Relaxed structures from a DFT study of O on As's site next to interstitial H in GaAs (F-43m)

They can include metastable forms, forms that only their symmetry keeps from distorting, and reference structures, such as a clean host or a free molecule. Many lattices were held, and may come from another functional. Learned potentials proposed many of the starting structures, and made any amorphous part.

A supercell with the defect (107 As, 108 Ga, 1 H and 1 O atoms, charge +2), relaxed in r2SCAN:
217
Lattice="0 0 -17.0037 17.0042 0 0 0 -17.0043 0" pbc="T T T"
Ga 5.722 -16.989 -16.987
Ga 11.309 -16.996 -16.995
Ga 14.115 -14.127 -16.985
Ga 11.328 -11.322 -17
Ga 5.674 -5.675 -17.002
Ga 16.635 -16.695 -16.698
As 1.439 -4.155 -15.693
As 1.447 -15.585 -15.583
As 7.114 -15.576 -15.574
As 12.736 -15.584 -15.584
As 4.253 -12.757 -15.587
As 9.919 -12.745 -15.587
As 15.582 -12.749 -15.59
As 1.417 -9.921 -15.589
As 7.08 -9.92 -15.59
As 12.757 -9.915 -15.59
As 4.248 -7.083 -15.597
As 9.917 -7.09 -15.59
As 15.596 -7.079 -15.594
As 7.088 -4.255 -15.592
As 12.747 -4.261 -15.587
As 4.292 -1.394 -15.58
As 9.914 -1.422 -15.585
As 15.53 -1.459 -15.549
Ga 5.675 -14.172 -14.171
Ga 11.324 -14.16 -14.16
Ga 2.835 -11.336 -14.176
Ga 8.498 -11.333 -14.17
Ga 14.165 -11.33 -14.165
Ga 0.005 -8.501 -14.173
Ga 5.665 -8.503 -14.172
Ga 11.335 -8.505 -14.172
Ga 8.502 -5.677 -14.171
Ga 14.175 -5.674 -14.174
Ga 2.838 -5.623 -14.224
Ga 0.034 -2.841 -14.165
Ga 5.686 -2.849 -14.16
Ga 11.326 -2.841 -14.172
Ga 8.512 -0.004 -14.159
Ga 14.117 -16.986 -14.128
Ga 16.979 -14.147 -14.146
Ga 2.847 -0.029 -14.141
As 4.253 -15.588 -12.757
As 1.422 -12.754 -12.753
As 7.083 -12.753 -12.753
As 12.753 -12.752 -12.752
As 4.249 -9.922 -12.758
As 9.919 -9.921 -12.756
As 15.59 -9.917 -12.757
As 1.425 -7.058 -12.791
As 7.084 -7.09 -12.757
As 12.755 -7.087 -12.759
As 4.25 -4.252 -12.762
As 9.916 -4.257 -12.756
As 15.596 -4.252 -12.768
As 7.087 -1.418 -12.753
As 9.919 -15.587 -12.746
As 15.583 -15.59 -12.748
As 1.417 -1.421 -12.743
As 12.734 -1.429 -12.74
Ga 2.833 -8.495 -11.355
Ga 11.328 -17.001 -11.323
Ga 2.835 -14.177 -11.335
Ga 8.497 -14.171 -11.332
Ga 14.165 -14.165 -11.329
Ga 5.666 -11.338 -11.337
Ga 11.333 -11.337 -11.337
Ga 16.999 -11.337 -11.336
Ga 8.502 -8.508 -11.34
Ga 14.168 -8.506 -11.341
Ga 0.005 -5.675 -11.348
Ga 5.667 -5.677 -11.343
Ga 11.336 -5.675 -11.343
Ga 2.842 -2.845 -11.332
Ga 8.501 -2.841 -11.338
Ga 14.177 -2.839 -11.342
Ga 5.67 -0.006 -11.337
Ga 17.002 -0.001 -11.329
As 1.417 -15.59 -9.92
As 7.08 -15.59 -9.919
As 12.756 -15.59 -9.916
As 4.249 -12.759 -9.922
As 9.919 -12.756 -9.921
As 15.59 -12.757 -9.918
As 1.423 -9.926 -9.926
As 7.085 -9.924 -9.924
As 12.753 -9.923 -9.923
As 4.25 -7.091 -9.927
As 9.919 -7.09 -9.926
As 15.59 -7.09 -9.93
As 1.417 -4.258 -9.925
As 7.082 -4.257 -9.926
As 12.757 -4.256 -9.932
As 4.252 -1.421 -9.922
As 9.912 -1.421 -9.919
As 15.587 -1.421 -9.923
Ga 0.004 -14.174 -8.5
Ga 5.664 -14.173 -8.501
Ga 11.335 -14.173 -8.504
Ga 2.833 -11.357 -8.494
Ga 8.501 -11.341 -8.507
Ga 14.168 -11.341 -8.506
Ga 5.667 -8.512 -8.511
Ga 11.333 -8.511 -8.51
Ga 17 -8.517 -8.516
Ga 2.835 -5.677 -8.514
Ga 8.499 -5.678 -8.513
Ga 14.165 -5.682 -8.517
Ga 5.67 -2.84 -8.509
Ga 11.334 -2.846 -8.519
Ga 17.002 -2.845 -8.516
Ga 2.839 -0.003 -8.511
Ga 8.496 -0.004 -8.503
Ga 14.176 -0.004 -8.504
As 4.247 -15.598 -7.082
As 9.916 -15.59 -7.091
As 15.595 -15.594 -7.081
As 1.425 -12.791 -7.058
As 7.083 -12.757 -7.09
As 12.754 -12.759 -7.088
As 4.249 -9.927 -7.091
As 9.919 -9.926 -7.09
As 15.59 -9.93 -7.09
As 1.422 -7.1 -7.1
As 7.084 -7.095 -7.095
As 12.753 -7.094 -7.095
As 4.254 -4.263 -7.095
As 9.922 -4.259 -7.1
As 15.583 -4.259 -7.098
As 1.415 -1.423 -7.1
As 7.081 -1.425 -7.086
As 12.743 -1.416 -7.099
Ga 8.5 -14.173 -5.676
Ga 14.174 -14.175 -5.675
Ga 0.004 -11.348 -5.675
Ga 5.666 -11.345 -5.676
Ga 11.335 -11.344 -5.675
Ga 2.835 -8.515 -5.675
Ga 8.499 -8.514 -5.677
Ga 14.164 -8.518 -5.682
Ga 5.674 -5.68 -5.679
Ga 11.327 -5.686 -5.686
Ga 16.982 -5.708 -5.708
Ga 14.132 -2.862 -5.707
Ga 2.839 -2.833 -5.71
Ga 8.513 -2.842 -5.688
Ga 0.029 -0.001 -5.68
Ga 5.672 0 -5.673
Ga 11.327 -0.004 -5.677
Ga 2.837 -14.226 -5.622
As 7.086 -15.592 -4.254
As 12.746 -15.586 -4.262
As 4.249 -12.763 -4.251
As 9.915 -12.756 -4.258
As 15.594 -12.767 -4.253
As 1.417 -9.926 -4.258
As 7.081 -9.927 -4.257
As 12.755 -9.931 -4.257
As 4.254 -7.095 -4.263
As 9.921 -7.1 -4.26
As 15.583 -7.098 -4.259
As 1.45 -4.289 -4.288
As 7.116 -4.277 -4.277
As 12.74 -4.261 -4.261
As 4.278 -1.476 -4.261
As 9.914 -1.421 -4.262
As 15.547 -1.387 -4.283
As 1.439 -15.694 -4.154
Ga 16.721 -3.119 -3.122
Ga 14.134 -5.705 -2.862
Ga 5.732 -2.863 -2.861
Ga 11.31 -2.853 -2.853
Ga 0.032 -14.165 -2.843
Ga 5.684 -14.162 -2.847
Ga 11.325 -14.172 -2.841
Ga 2.841 -11.334 -2.844
Ga 8.501 -11.339 -2.84
Ga 14.176 -11.342 -2.839
Ga 5.67 -8.51 -2.839
Ga 11.334 -8.518 -2.845
Ga 17.001 -8.517 -2.845
Ga 2.839 -5.711 -2.831
Ga 8.512 -5.689 -2.84
Ga 2.974 -0.092 -2.769
Ga 8.505 -0.004 -2.84
Ga 14.104 -0.02 -2.828
As 15.527 -15.548 -1.461
As 4.279 -4.263 -1.475
As 4.291 -15.582 -1.392
As 9.914 -15.586 -1.422
As 7.087 -12.754 -1.418
As 1.416 -12.744 -1.421
As 12.731 -12.738 -1.431
As 4.252 -9.923 -1.421
As 9.912 -9.918 -1.421
As 15.586 -9.923 -1.422
As 1.416 -7.102 -1.423
As 7.081 -7.087 -1.424
As 12.744 -7.098 -1.417
As 9.915 -4.262 -1.421
As 15.55 -4.281 -1.389
As 7.094 -1.421 -1.421
As 12.703 -1.421 -1.422
O 2.194 -1.316 -1.31
H 1.952 -0.647 -0.641
Ga 2.976 -2.772 -0.089
Ga 8.512 -14.16 -0.002
Ga 2.846 -14.143 -0.028
Ga 5.67 -11.338 -0.005
Ga 17.002 -11.33 0
Ga 2.84 -8.513 -0.001
Ga 8.496 -8.504 -0.002
Ga 14.177 -8.503 -0.004
Ga 0.031 -5.68 -0.002
Ga 11.328 -5.677 -0.004
Ga 8.506 -2.841 -0.003
Ga 14.105 -2.827 -0.021
